Relaxed point defects in BaSrZnP2 (Cmc21)

Each is one defect in a periodic cell, named by the atoms that it adds and removes. Nearby atoms may have rearranged, and its site needn't be the most stable one. Unless it was free, the lattice is the bulk crystal's, which may come from another functional.

One P vacancy (Ba10P19Sr10Zn10, charge +3), loosely relaxed in r2SCAN+rVV10:
49
Lattice="-8.3565 0 7.7222 -2.0891 8.6671 -7.7222 -2.0891 -8.6671 -7.7222" pbc="T T T"
Ba -4.112 -0.568 -11.44
Zn -6.269 2.097 -10.761
P -4.188 2.974 -9.868
P -6.283 -1.41 -9.145
Sr -4.175 -3.674 -8.969
Ba -4.17 0.579 -7.686
Ba -8.362 0.536 -7.627
Ba -2.042 -8.074 -7.545
Zn -10.395 -2.127 -6.89
Zn -6.251 -2.148 -6.911
Zn -2.082 -2.146 -6.911
Zn -4.183 6.69 -6.204
P -8.353 -2.885 -5.964
P -4.169 -2.89 -5.966
P -2.094 5.837 -5.974
P -6.278 5.857 -5.968
P -4.168 -7.391 -5.267
P -10.434 1.425 -5.296
P -6.281 1.425 -5.323
P -2.072 1.411 -5.3
Sr -2.11 -5.005 -5.16
Sr -6.256 -4.984 -5.102
Sr -4.188 3.609 -5.132
Sr -8.382 3.674 -5.118
Ba -4.244 -0.496 -3.888
Ba -8.347 -0.569 -3.778
Ba -6.331 8.124 -3.69
Zn -10.45 2.18 -3.075
Zn -6.267 2.151 -3.068
Zn -2.089 2.192 -3.084
Zn -8.379 -6.506 -3.034
P -10.466 -5.836 -2.078
P -6.281 -5.84 -2.114
P -4.171 2.834 -2.107
P -8.341 2.861 -2.129
P -10.409 -1.417 -1.419
P -6.091 -1.438 -1.419
P -8.536 7.214 -1.401
Sr -8.351 -3.671 -1.264
Sr -6.253 4.986 -1.258
Sr -4.272 -3.852 -1.147
Sr -10.356 4.818 -1.144
Ba -8.357 0.556 0.053
Ba -4.216 0.618 0.165
Zn -6.31 -2.099 0.825
P -8.354 -2.875 1.759
P -6.268 1.424 2.431
Sr -8.344 3.683 2.629
Ba -8.306 -0.498 3.856

One P vacancy (Ba10P19Sr10Zn10, charge +1), loosely relaxed in r2SCAN+rVV10:
49
Lattice="-8.3565 0 7.7222 -2.0891 8.6671 -7.7222 -2.0891 -8.6671 -7.7222" pbc="T T T"
Ba -4.189 -0.594 -11.494
Zn -6.263 2.165 -10.744
P -4.177 2.952 -9.818
P -6.277 -1.418 -9.125
Sr -4.173 -3.67 -8.953
Ba -4.185 0.583 -7.662
Ba -2.096 -8.12 -7.58
Ba -8.378 0.525 -7.612
Zn -4.163 6.58 -7.066
Zn -10.446 -2.184 -6.884
Zn -6.253 -2.159 -6.888
Zn -2.088 -2.143 -6.888
P -8.352 -2.884 -5.952
P -6.246 5.803 -5.959
P -2.099 5.776 -5.964
P -4.17 -2.872 -5.929
P -10.455 1.402 -5.263
P -6.262 1.405 -5.273
P -2.086 1.395 -5.258
P -4.18 -7.259 -5.242
Sr -6.27 -4.99 -5.088
Sr -2.097 -5.006 -5.123
Sr -8.372 3.669 -5.115
Sr -4.189 3.692 -5.108
Ba -8.37 -0.569 -3.774
Ba -4.214 -0.519 -3.797
Ba -6.266 8.091 -3.76
Zn -8.348 -6.513 -3.014
Zn -10.453 2.166 -3.04
Zn -6.274 2.168 -3.036
Zn -2.094 2.182 -3.045
P -10.45 -5.817 -2.067
P -6.268 -5.802 -2.061
P -4.176 2.844 -2.071
P -8.358 2.882 -2.09
P -10.435 -1.405 -1.404
P -6.183 -1.411 -1.402
P -8.444 7.237 -1.405
Sr -8.352 -3.657 -1.241
Sr -4.205 -3.721 -1.186
Sr -10.415 4.925 -1.18
Sr -6.266 4.999 -1.247
Ba -8.341 0.561 0.091
Ba -4.155 0.542 0.152
Zn -6.252 -2.156 0.848
P -8.359 -2.861 1.778
P -6.261 1.399 2.461
Sr -8.354 3.668 2.632
Ba -8.326 -0.524 3.941

One P vacancy (Ba10P19Sr10Zn10, charge +2, atomic moments summing to 0.3 μB), loosely relaxed in r2SCAN+rVV10:
49
Lattice="-8.3565 0 7.7222 -2.0891 8.6671 -7.7222 -2.0891 -8.6671 -7.7222" pbc="T T T"
Ba -4.164 -0.582 -11.473
Zn -6.267 2.152 -10.755
P -4.183 2.97 -9.836
P -6.281 -1.414 -9.133
Sr -4.172 -3.668 -8.956
Ba -4.179 0.579 -7.68
Ba -2.083 -8.1 -7.567
Ba -8.375 0.529 -7.62
Zn -10.421 -2.153 -6.894
Zn -6.252 -2.153 -6.898
Zn -2.084 -2.139 -6.901
Zn -4.171 6.536 -6.653
P -8.357 -2.881 -5.956
P -6.269 5.811 -5.959
P -2.086 5.785 -5.963
P -4.169 -2.874 -5.942
P -4.173 -7.288 -5.254
P -10.451 1.408 -5.275
P -6.273 1.41 -5.291
P -2.08 1.402 -5.274
Sr -6.265 -4.981 -5.094
Sr -2.099 -4.999 -5.139
Sr -4.191 3.632 -5.101
Sr -8.386 3.663 -5.12
Ba -8.369 -0.573 -3.782
Ba -4.227 -0.511 -3.831
Ba -6.281 8.109 -3.737
Zn -10.458 2.171 -3.052
Zn -2.086 2.191 -3.059
Zn -8.353 -6.51 -3.023
Zn -6.278 2.157 -3.043
P -10.451 -5.822 -2.073
P -6.271 -5.808 -2.078
P -4.175 2.84 -2.085
P -8.356 2.88 -2.107
P -10.425 -1.405 -1.414
P -6.145 -1.414 -1.416
P -8.484 7.236 -1.404
Sr -8.352 -3.658 -1.255
Sr -6.262 4.997 -1.25
Sr -4.234 -3.766 -1.178
Sr -10.389 4.893 -1.177
Ba -8.346 0.56 0.074
Ba -4.17 0.575 0.16
Zn -6.282 -2.124 0.824
P -8.352 -2.864 1.766
P -6.257 1.408 2.447
Sr -8.34 3.666 2.626
Ba -8.311 -0.514 3.898

One Ba vacancy (Ba9P20Sr10Zn10, charge -2), loosely relaxed in r2SCAN+rVV10:
49
Lattice="-8.3565 0 7.7222 -2.0891 8.6671 -7.7222 -2.0891 -8.6671 -7.7222" pbc="T T T"
Ba -4.181 -0.527 -11.694
Zn -6.293 2.161 -10.715
P -4.19 2.882 -9.808
P -6.287 -1.355 -9.142
Sr -4.162 -3.591 -9.033
Ba -8.599 0.557 -7.618
Ba -4.208 0.563 -7.646
Zn -10.525 -2.178 -6.947
Zn -6.277 -2.135 -6.917
Zn -2.083 -2.141 -6.878
Zn -4.092 6.508 -6.945
P -8.37 -2.85 -5.951
P -4.185 -2.91 -5.977
P -2.093 5.667 -5.963
P -6.235 5.791 -5.931
Sr -2.09 -5.18 -5.311
P -6.276 1.402 -5.267
P -2.095 1.385 -5.263
P -4.23 -7.247 -5.191
P -10.388 1.419 -5.183
Sr -6.281 -4.988 -5.079
Sr -4.19 3.63 -5.127
Sr -8.364 3.684 -5.045
Ba -8.351 -0.563 -3.75
Ba -4.157 -0.596 -3.781
Ba -6.299 8.102 -3.769
Zn -8.39 -6.441 -3.032
Zn -10.447 2.135 -2.978
Zn -6.26 2.14 -3.015
Zn -2.068 2.211 -3.043
P -10.453 -5.733 -2.071
P -4.165 2.901 -2.092
P -6.301 -5.752 -2.044
P -8.332 2.852 -2.021
P -2.113 -1.513 -1.464
P -8.34 7.129 -1.465
P -10.441 -1.358 -1.397
P -6.244 -1.382 -1.372
Sr -10.454 4.987 -1.279
Sr -4.175 -3.681 -1.209
Sr -8.363 -3.628 -1.216
Sr -6.241 4.992 -1.226
Ba -3.936 0.569 0.091
Ba -8.313 0.533 0.168
Zn -6.239 -2.135 0.869
P -8.359 -2.835 1.835
P -6.239 1.424 2.453
Sr -8.351 3.638 2.59
Ba -8.357 -0.446 4.156

One Sr vacancy (Ba10P20Sr9Zn10, charge -2), relaxed in r2SCAN+rVV10:
49
Lattice="-8.3565 0 7.7222 -2.0891 8.6671 -7.7222 -2.0891 -8.6671 -7.7222" pbc="T T T"
Ba -4.177 -0.583 -11.481
Zn -6.142 2.196 -10.854
P -4.173 2.813 -9.712
P -6.284 -1.455 -9.138
Sr -4.158 -3.682 -8.898
Ba -4.163 0.456 -7.584
Ba -8.322 0.56 -7.649
Ba -2.091 -7.881 -7.523
Zn -6.249 -2.176 -6.883
Zn -4.157 6.574 -6.855
Zn -2.062 -2.297 -6.797
Zn -10.466 -2.087 -6.837
P -8.353 -2.909 -5.96
P -6.263 5.752 -5.969
P -4.208 -2.868 -5.9
P -2.099 5.753 -5.942
P -4.235 -7.419 -5.262
P -10.376 1.252 -5.272
P -6.263 1.412 -5.263
P -2.084 1.425 -5.266
Sr -4.2 3.649 -5.151
Sr -6.171 -5.041 -5.133
Sr -8.448 3.625 -5.124
Ba -4.168 -0.551 -3.765
Ba -6.316 8.073 -3.782
Ba -8.334 -0.615 -3.749
Zn -8.336 -6.454 -3.076
Zn -10.576 2.202 -3.141
Zn -6.305 2.189 -3.042
Zn -2.096 2.199 -3.045
P -6.237 -5.77 -2.127
P -10.435 -5.741 -2.141
P -8.398 2.891 -2.108
P -4.19 2.907 -2.091
P -10.429 -1.495 -1.356
P -6.241 -1.42 -1.408
P -2.068 -1.347 -1.372
P -8.388 7.307 -1.354
Sr -4.118 -3.656 -1.296
Sr -10.468 5.026 -1.279
Sr -8.333 -3.686 -1.171
Sr -6.302 5.018 -1.235
Ba -8.371 0.518 0.092
Ba -4.179 0.563 0.098
Zn -6.253 -2.153 0.844
P -8.287 -2.838 1.838
P -6.279 1.439 2.422
Sr -8.358 3.673 2.585
Ba -8.346 -0.519 3.984

One Zn vacancy (Ba10P20Sr10Zn9, charge -2), loosely relaxed in r2SCAN+rVV10:
49
Lattice="-8.3565 0 7.7222 -2.0891 8.6671 -7.7222 -2.0891 -8.6671 -7.7222" pbc="T T T"
Ba -4.249 -0.588 -11.582
Zn -6.277 2.192 -10.76
P -4.188 2.851 -9.781
P -6.289 -1.406 -9.126
Sr -4.077 -3.533 -8.839
Ba -2.091 -8.096 -7.622
Ba -4.072 0.38 -7.59
Ba -8.333 0.574 -7.621
Zn -10.473 -2.164 -6.938
Zn -6.33 -2.201 -6.869
Zn -4.148 6.473 -6.936
P -8.441 -2.919 -6.007
P -2.09 5.748 -6.023
P -4.336 -2.862 -5.892
P -6.178 5.783 -5.932
P -4.189 -7.185 -5.287
P -10.453 1.419 -5.294
P -6.225 1.434 -5.264
P -2.081 1.447 -5.204
Sr -6.321 -4.977 -5.082
Sr -2.08 -4.855 -5.129
Sr -4.161 3.648 -5.109
Sr -8.344 3.632 -5.044
Ba -8.295 -0.609 -3.851
Ba -4.164 -0.575 -3.79
Ba -6.274 8.131 -3.785
Zn -8.381 -6.475 -2.999
Zn -10.465 1.964 -2.972
Zn -6.247 2.149 -3.003
Zn -2.085 2.216 -2.987
P -6.297 -5.758 -2.055
P -10.447 -5.736 -2.026
P -8.347 2.802 -2.029
P -4.16 2.933 -2.046
P -10.451 -1.285 -1.713
P -6.237 -1.413 -1.372
P -2.093 -1.413 -1.427
P -8.365 7.283 -1.437
Sr -10.429 4.978 -1.327
Sr -6.272 5.012 -1.27
Sr -4.181 -3.674 -1.241
Sr -8.444 -3.539 -1.097
Ba -4.197 0.578 0.114
Ba -8.464 0.362 0.151
Zn -6.184 -2.203 0.891
P -8.18 -2.89 1.853
P -6.291 1.421 2.485
Sr -8.379 3.672 2.628
Ba -8.372 -0.57 3.93

One Zn vacancy (Ba10P20Sr10Zn9, charge -1, atomic moments summing to 0.5 μB), relaxed in r2SCAN+rVV10:
49
Lattice="-8.3565 0 7.7222 -2.0891 8.6671 -7.7222 -2.0891 -8.6671 -7.7222" pbc="T T T"
Ba -4.232 -0.567 -11.558
Zn -6.278 2.191 -10.756
P -4.188 2.84 -9.787
P -6.286 -1.406 -9.131
Sr -4.083 -3.555 -8.839
Ba -2.094 -8.099 -7.627
Ba -4.09 0.385 -7.61
Ba -8.348 0.574 -7.638
Zn -10.483 -2.163 -6.937
Zn -6.339 -2.198 -6.876
Zn -4.158 6.472 -6.937
P -8.445 -2.909 -6.014
P -2.097 5.764 -6.017
P -4.343 -2.856 -5.902
P -6.184 5.785 -5.937
P -4.193 -7.193 -5.275
P -10.453 1.414 -5.284
P -6.211 1.433 -5.261
P -2.073 1.45 -5.199
Sr -6.327 -4.959 -5.083
Sr -2.084 -4.835 -5.128
Sr -4.158 3.669 -5.101
Sr -8.342 3.644 -5.043
Ba -8.285 -0.597 -3.847
Ba -4.159 -0.572 -3.774
Ba -6.279 8.126 -3.769
Zn -8.386 -6.478 -3
Zn -10.455 1.975 -2.974
Zn -6.243 2.147 -3.001
Zn -2.077 2.218 -2.982
P -6.301 -5.761 -2.071
P -4.156 2.931 -2.056
P -10.445 -5.743 -2.028
P -8.343 2.795 -2.029
P -10.428 -1.306 -1.712
P -6.238 -1.41 -1.368
P -2.099 -1.419 -1.422
P -8.371 7.272 -1.433
Sr -10.428 4.956 -1.317
Sr -6.271 4.997 -1.272
Sr -4.177 -3.697 -1.241
Sr -8.425 -3.58 -1.116
Ba -4.198 0.586 0.1
Ba -8.464 0.366 0.155
Zn -6.185 -2.201 0.883
P -8.182 -2.883 1.831
P -6.299 1.422 2.484
Sr -8.381 3.704 2.639
Ba -8.364 -0.577 3.949

One interstitial P atom (Ba10P21Sr10Zn10, charge +1), loosely relaxed in r2SCAN+rVV10:
51
Lattice="-8.3565 0 7.7222 -2.0891 8.6671 -7.7222 -2.0891 -8.6671 -7.7222" pbc="T T T"
Ba -4.177 -0.702 -11.541
Zn -6.262 2.128 -10.784
P -4.191 2.861 -9.813
P -6.26 -1.618 -9.066
Sr -3.944 -3.724 -8.797
Ba -2.092 -8.087 -7.651
Ba -8.326 0.544 -7.621
Ba -4.166 0.547 -7.629
Zn -4.194 6.564 -6.999
Zn -10.472 -2.056 -6.896
Zn -2.032 -2.122 -6.857
Zn -6.267 -2.278 -6.744
P -6.298 5.791 -6.145
P -2.08 5.785 -6.12
P -4.152 -2.895 -5.875
P -8.379 -2.846 -5.861
P -4.177 -7.317 -5.278
P -10.445 1.372 -5.317
P -6.241 1.451 -5.28
P -2.105 1.459 -5.264
Sr -4.186 3.733 -5.292
Sr -8.366 3.684 -5.204
Sr -6.264 -5.056 -5.06
Sr -2.076 -5.048 -5.125
Ba -6.27 7.947 -3.855
Ba -8.352 -0.488 -3.758
Ba -4.19 -0.537 -3.814
Zn -10.494 2.138 -3.083
Zn -2.049 2.247 -3.056
Zn -6.318 2.276 -3.087
Zn -8.315 -6.554 -3.042
P -4.222 5.393 -2.818
P -10.391 -5.773 -2.109
P -6.242 -5.811 -2.075
P -8.417 2.889 -2.146
P -4.184 3.201 -2.108
P -6.273 -1.303 -1.463
P -2.102 -1.314 -1.492
Sr -4.18 -3.601 -1.387
P -10.435 -1.382 -1.378
Sr -10.471 5.074 -1.37
P -8.334 7.329 -1.434
Sr -8.296 -3.623 -1.306
Sr -6.522 4.924 -1.037
Ba -4.174 0.644 0.032
Ba -8.355 0.609 0.096
Zn -6.27 -2.098 0.744
P -8.337 -2.872 1.755
P -6.242 1.414 2.421
Sr -8.366 3.702 2.609
Ba -8.351 -0.522 3.902

One interstitial P atom (Ba10P21Sr10Zn10, charge +3), loosely relaxed in r2SCAN+rVV10:
51
Lattice="-8.3565 0 7.7222 -2.0891 8.6671 -7.7222 -2.0891 -8.6671 -7.7222" pbc="T T T"
Ba -4.149 -0.46 -11.513
Zn -6.27 2.188 -10.819
P -4.208 2.889 -9.82
Sr -4.117 -3.557 -9.235
P -6.262 -1.404 -9.2
Ba -4.195 0.495 -7.661
Ba -8.302 0.566 -7.643
Zn -6.236 -2.283 -7.034
Zn -2.098 -2.263 -6.997
Zn -10.406 -2.091 -6.894
Zn -4.189 6.744 -6.779
P -4.18 -3.18 -6.283
P -8.311 -2.876 -6.002
P -6.319 5.897 -5.862
P -2.047 5.898 -5.927
P -4.18 -7.31 -5.326
Sr -6.304 -5.097 -5.191
Sr -2.058 -5.093 -5.207
P -10.266 1.45 -5.238
Sr -4.17 4.03 -5.163
P -2.324 1.444 -5.086
P -6.09 1.502 -5.087
Sr -8.41 3.841 -4.975
P -4.211 1.302 -3.936
Ba -8.344 -0.64 -3.77
Ba -6.279 8.21 -3.766
Ba -4.178 -1.638 -3.649
Zn -8.343 -6.513 -3.057
Zn -10.466 2.174 -3.002
Zn -1.825 2.126 -2.872
Zn -6.566 2.17 -2.852
P -4.193 2.896 -2.394
P -6.247 -5.768 -2.136
P -10.338 -5.714 -2.035
P -8.472 2.959 -1.924
P -10.421 -1.366 -1.443
P -8.361 7.312 -1.406
P -6.285 -1.389 -1.343
P -2.108 -1.366 -1.334
Sr -6.325 5.106 -1.313
Sr -8.278 -3.657 -1.225
Sr -10.515 5.066 -1.18
Sr -4.181 -3.826 -0.945
Ba -4.205 0.632 -0.028
Ba -10.386 -8.063 0.122
Ba -8.428 0.516 0.143
Zn -6.303 -2.043 0.916
P -8.405 -2.85 1.787
P -6.401 1.396 2.434
Sr -8.326 3.768 2.6
Ba -8.36 -0.617 3.994

One interstitial P atom (Ba10P21Sr10Zn10, charge -1), loosely relaxed in r2SCAN+rVV10:
51
Lattice="-8.3565 0 7.7222 -2.0891 8.6671 -7.7222 -2.0891 -8.6671 -7.7222" pbc="T T T"
Ba -4.195 -0.554 -11.431
Zn -6.279 2.13 -10.769
P -4.189 2.848 -9.823
P -6.288 -1.384 -9.05
Sr -4.156 -3.679 -8.941
Ba -2.094 -8.182 -7.599
Ba -8.388 0.545 -7.636
Ba -4.182 0.543 -7.634
Zn -10.366 -2.243 -6.98
Zn -4.246 6.405 -6.963
Zn -6.244 -2.139 -6.843
Zn -2.085 -2.106 -6.801
P -2.087 5.789 -6.12
P -8.343 -2.939 -5.968
P -6.289 5.725 -5.962
P -4.185 -2.885 -5.869
P -2.08 1.354 -5.368
P -4.176 -7.278 -5.278
P -6.321 1.313 -5.255
P -10.448 1.372 -5.274
Sr -4.265 3.566 -5.184
Sr -6.267 -5.048 -5.118
Sr -2.098 -5.039 -5.126
Sr -8.374 3.608 -5.108
P -2.039 5.096 -4.085
Ba -8.412 -0.653 -3.774
Ba -6.23 8.037 -3.772
Ba -4.146 -0.497 -3.732
Zn -2.072 2.448 -3.242
Zn -8.343 -6.578 -3.023
Zn -10.457 2.112 -3.041
Zn -6.295 2.1 -3.028
P -10.392 -5.917 -2.06
P -6.264 -5.814 -2.091
P -4.227 2.757 -2.081
P -8.373 2.859 -2.098
P -6.279 -1.476 -1.416
P -2.089 -1.483 -1.422
P -8.352 7.204 -1.447
Sr -4.195 -3.695 -1.306
P -10.425 -1.383 -1.301
Sr -10.44 4.96 -1.347
Sr -6.204 4.963 -1.29
Sr -8.396 -3.708 -1.224
Ba -8.312 0.544 0.08
Ba -4.159 0.492 0.105
Zn -6.282 -2.201 0.825
P -8.351 -2.912 1.823
P -6.21 1.304 2.467
Sr -8.25 3.548 2.504
Ba -8.396 -0.508 3.958

One interstitial P atom (Ba10P21Sr10Zn10, charge +2, atomic moments summing to 0.4 μB), loosely relaxed in r2SCAN+rVV10:
51
Lattice="-8.3565 0 7.7222 -2.0891 8.6671 -7.7222 -2.0891 -8.6671 -7.7222" pbc="T T T"
Ba -4.156 -0.475 -11.503
Zn -6.272 2.181 -10.823
P -4.213 2.877 -9.824
Sr -4.14 -3.593 -9.199
P -6.265 -1.391 -9.2
Ba -4.203 0.496 -7.664
Ba -8.301 0.568 -7.648
Zn -6.239 -2.279 -7.035
Zn -2.096 -2.255 -6.992
Zn -10.404 -2.101 -6.899
Zn -4.19 6.714 -6.779
P -4.173 -3.143 -6.251
P -8.315 -2.865 -5.984
P -6.314 5.894 -5.858
P -2.046 5.893 -5.927
P -4.18 -7.312 -5.327
Sr -6.294 -5.088 -5.212
Sr -2.069 -5.084 -5.198
P -10.301 1.447 -5.244
P -2.285 1.43 -5.121
P -6.139 1.511 -5.132
Sr -4.168 4.014 -5.097
Sr -8.392 3.813 -4.975
P -4.224 1.36 -3.983
Ba -8.323 -0.603 -3.77
Ba -6.281 8.203 -3.755
Ba -4.166 -1.558 -3.658
Zn -8.334 -6.497 -3.07
Zn -10.475 2.176 -3.009
Zn -6.521 2.198 -2.856
Zn -1.862 2.187 -2.906
P -4.187 2.931 -2.289
P -6.246 -5.773 -2.146
P -10.334 -5.74 -2.037
P -8.477 2.939 -1.939
P -10.419 -1.378 -1.447
P -8.362 7.297 -1.41
P -6.278 -1.417 -1.345
P -2.107 -1.395 -1.331
Sr -6.296 5.081 -1.308
Sr -8.29 -3.667 -1.231
Sr -10.512 5.05 -1.178
Sr -4.18 -3.836 -0.954
Ba -4.203 0.623 -0.038
Ba -10.397 -8.082 0.112
Ba -8.416 0.516 0.153
Zn -6.299 -2.075 0.906
P -8.402 -2.849 1.795
P -6.373 1.405 2.425
Sr -8.343 3.745 2.6
Ba -8.373 -0.579 4.001

One interstitial Ba atom (Ba11P20Sr10Zn10, charge +2), loosely relaxed in r2SCAN+rVV10:
51
Lattice="-8.3565 0 7.7222 -2.0891 8.6671 -7.7222 -2.0891 -8.6671 -7.7222" pbc="T T T"
Ba -4.22 -0.171 -11.647
Zn -6.318 2.257 -10.793
Ba -4.189 -3.287 -10.463
P -4.18 2.845 -9.789
P -6.283 -1.357 -9.237
Sr -4.172 -5.273 -7.774
Ba -4.184 0.473 -7.665
Ba -8.325 0.532 -7.633
Zn -6.203 -2.275 -7.084
Zn -2.163 -2.258 -7.089
Zn -10.381 -2.207 -6.975
Zn -4.172 6.506 -6.93
P -8.33 -2.92 -6.068
P -4.188 -2.894 -6
P -6.261 5.789 -5.984
P -2.059 5.863 -5.948
P -4.207 -7.028 -5.414
P -2.089 1.367 -5.359
P -6.288 1.38 -5.291
P -10.418 1.513 -5.304
Sr -4.242 3.534 -5.319
Sr -8.343 3.696 -5.121
Sr -6.398 -4.894 -4.938
Sr -1.982 -4.835 -4.923
Ba -8.368 -0.611 -3.875
Ba -4.188 -0.602 -3.828
Ba -6.246 8.126 -3.825
Zn -2.1 2.037 -3.151
Zn -8.375 -6.59 -3.057
Zn -6.299 2.108 -3.066
Zn -10.373 2.157 -3.02
P -10.485 -5.842 -2.179
P -4.158 2.805 -2.155
P -6.299 -5.825 -2.068
P -8.33 2.878 -2.054
P -6.293 -1.499 -1.517
P -10.44 -1.37 -1.536
P -8.328 7.209 -1.495
P -2.069 -1.415 -1.439
Sr -6.233 4.998 -1.368
Sr -8.383 -3.707 -1.315
Sr -4.17 -3.674 -1.26
Sr -10.426 4.988 -1.247
Ba -10.288 -8.243 0.028
Ba -8.355 0.458 0.04
Ba -4.305 0.399 0.06
Zn -6.282 -2.232 0.735
P -8.383 -2.878 1.645
P -6.245 1.367 2.433
Sr -8.309 3.522 2.358
Ba -8.354 -0.635 3.862

One interstitial Sr atom (Ba10P20Sr11Zn10, charge +2), loosely relaxed in r2SCAN+rVV10:
51
Lattice="-8.3565 0 7.7222 -2.0891 8.6671 -7.7222 -2.0891 -8.6671 -7.7222" pbc="T T T"
Ba -4.178 -0.49 -11.556
Zn -6.281 2.197 -10.858
P -4.215 2.964 -9.872
P -6.259 -1.282 -9.141
Sr -4.168 -3.543 -8.904
Sr -6.263 3.463 -7.75
Ba -2.086 -8.052 -7.672
Ba -8.498 0.525 -7.648
Ba -4.026 0.539 -7.642
Zn -4.261 6.563 -7.125
Zn -10.476 -2.098 -6.979
Zn -2.023 -2.056 -6.942
Zn -6.267 -2.002 -6.89
P -2.139 5.934 -6.088
P -8.368 -2.75 -5.975
P -6.274 5.894 -6.049
P -4.154 -2.562 -5.846
P -6.258 1.713 -5.366
P -4.179 -7.134 -5.345
Sr -6.34 -4.971 -5.272
Sr -2.041 -4.979 -5.323
P -10.433 1.515 -5.278
P -2.103 1.607 -5.255
Sr -8.473 3.889 -4.949
Sr -4.074 3.96 -4.912
Ba -8.338 -0.409 -3.837
Sr -4.203 0.069 -3.83
Ba -6.282 8.192 -3.835
Zn -8.403 -6.428 -3.045
Zn -10.467 2.213 -3.041
Zn -2.017 2.279 -2.986
Zn -6.321 2.36 -3.044
Ba -4.188 -3.103 -2.704
P -6.257 -5.723 -2.133
P -8.393 2.992 -2.063
P -10.429 -5.635 -2.038
P -4.185 2.971 -2.05
P -2.096 -1.156 -1.561
P -10.426 -1.318 -1.471
P -6.281 -1.154 -1.545
P -8.384 7.312 -1.509
Sr -8.331 -3.514 -1.378
Sr -10.481 5.119 -1.328
Sr -6.261 5.123 -1.239
Ba -4.193 0.64 0.086
Ba -8.339 0.681 0.106
Zn -6.192 -2.125 0.601
P -8.308 -2.78 1.637
P -6.294 1.53 2.448
Sr -8.375 3.816 2.611
Ba -8.381 -0.472 3.833

One interstitial Zn atom (Ba10P20Sr10Zn11, charge +2), loosely relaxed in r2SCAN+rVV10:
51
Lattice="-8.3565 0 7.7222 -2.0891 8.6671 -7.7222 -2.0891 -8.6671 -7.7222" pbc="T T T"
Ba -4.162 -0.804 -11.619
Zn -6.271 2.039 -10.559
P -3.974 2.886 -9.484
P -6.277 -1.484 -9.187
Sr -4.163 -3.712 -8.877
Ba -2.11 -8.027 -7.611
Ba -4.302 0.352 -7.582
Ba -8.354 0.514 -7.554
Zn -2.459 3.194 -7.32
Zn -10.457 -2.237 -7.068
Zn -4.189 6.418 -7.055
Zn -6.279 -2.236 -6.926
Zn -2.074 -2.194 -6.865
P -2.127 5.464 -6.296
P -8.382 -2.879 -6.019
P -6.272 5.803 -5.989
P -4.18 -2.878 -5.898
P -2.159 1.625 -5.523
P -10.489 1.371 -5.184
P -6.306 1.403 -5.181
P -4.102 -7.248 -5.092
Sr -8.398 3.608 -5.123
Sr -6.233 -5.003 -5.022
Sr -2.086 -5 -4.947
Sr -4.406 3.746 -4.947
Ba -8.369 -0.641 -3.779
Ba -4.199 -0.514 -3.759
Ba -6.268 8.09 -3.788
Zn -2.126 2.328 -3.136
Zn -8.321 -6.54 -3
Zn -10.425 2.058 -2.942
Zn -6.333 2.1 -2.934
P -10.467 -5.785 -2.155
P -4.175 2.836 -2.059
P -6.261 -5.799 -1.978
P -8.407 2.921 -1.997
Sr -10.383 5.325 -1.807
P -2.111 -1.321 -1.475
P -8.348 7.412 -1.469
P -10.454 -1.457 -1.391
P -6.257 -1.43 -1.408
Sr -4.187 -3.654 -1.267
Sr -6.258 4.991 -1.287
Sr -8.354 -3.693 -1.184
Ba -8.293 0.488 0.068
Ba -4.134 0.552 0.175
Zn -6.27 -2.163 0.847
P -8.357 -2.852 1.876
P -6.235 1.43 2.465
Sr -8.242 3.7 2.6
Ba -8.425 -0.352 3.866

P in place of one Ba atom (Ba9P21Sr10Zn10, charge +1), loosely relaxed in r2SCAN+rVV10:
50
Lattice="-8.3565 0 7.7222 -2.0891 8.6671 -7.7222 -2.0891 -8.6671 -7.7222" pbc="T T T"
Ba -4.176 -0.531 -11.649
Zn -6.249 2.184 -10.739
P -4.161 2.961 -9.837
P -6.346 -1.399 -9.108
Sr -4.227 -3.67 -8.953
Ba -4.169 0.547 -7.688
Ba -8.411 0.646 -7.563
Zn -2.085 -2.218 -6.917
Zn -6.28 -2.138 -6.873
Zn -10.532 -2.013 -6.815
Zn -4.091 6.663 -6.814
P -4.181 -2.918 -5.951
P -8.424 -2.848 -5.976
P -2.088 5.706 -5.966
P -6.207 5.836 -5.978
Sr -2.097 -5.299 -5.466
P -6.228 1.399 -5.255
P -2.081 1.413 -5.26
P -4.272 -7.306 -5.18
P -10.35 1.364 -5.188
Sr -8.338 3.671 -5.093
Sr -4.178 3.658 -5.135
Sr -6.288 -4.965 -5.025
Ba -4.173 -0.568 -3.798
Ba -8.338 -0.582 -3.749
Ba -6.287 8.113 -3.74
Zn -2.12 2.056 -2.985
Zn -10.441 2.199 -3.034
Zn -6.266 2.186 -3.034
Zn -8.326 -6.605 -2.937
P -4.178 2.915 -2.102
P -8.339 2.96 -2.055
P -6.254 -5.744 -2.033
P -10.455 -6.405 -1.699
P -10.443 -1.528 -1.457
P -6.161 -1.393 -1.392
P -1.814 -1.021 -1.296
Sr -10.448 5.02 -1.258
P -8.647 7.639 -1.285
Sr -8.299 -3.68 -1.212
Sr -4.132 -3.667 -1.236
Sr -6.256 4.986 -1.197
Ba -8.346 0.542 0.072
Ba -4.117 0.678 0.173
Zn -6.226 -2.149 0.833
P -8.339 -2.934 1.742
P -6.285 1.46 2.5
Sr -8.371 3.646 2.618
Ba -8.355 -0.559 3.793
P -8.362 0.184 7.116
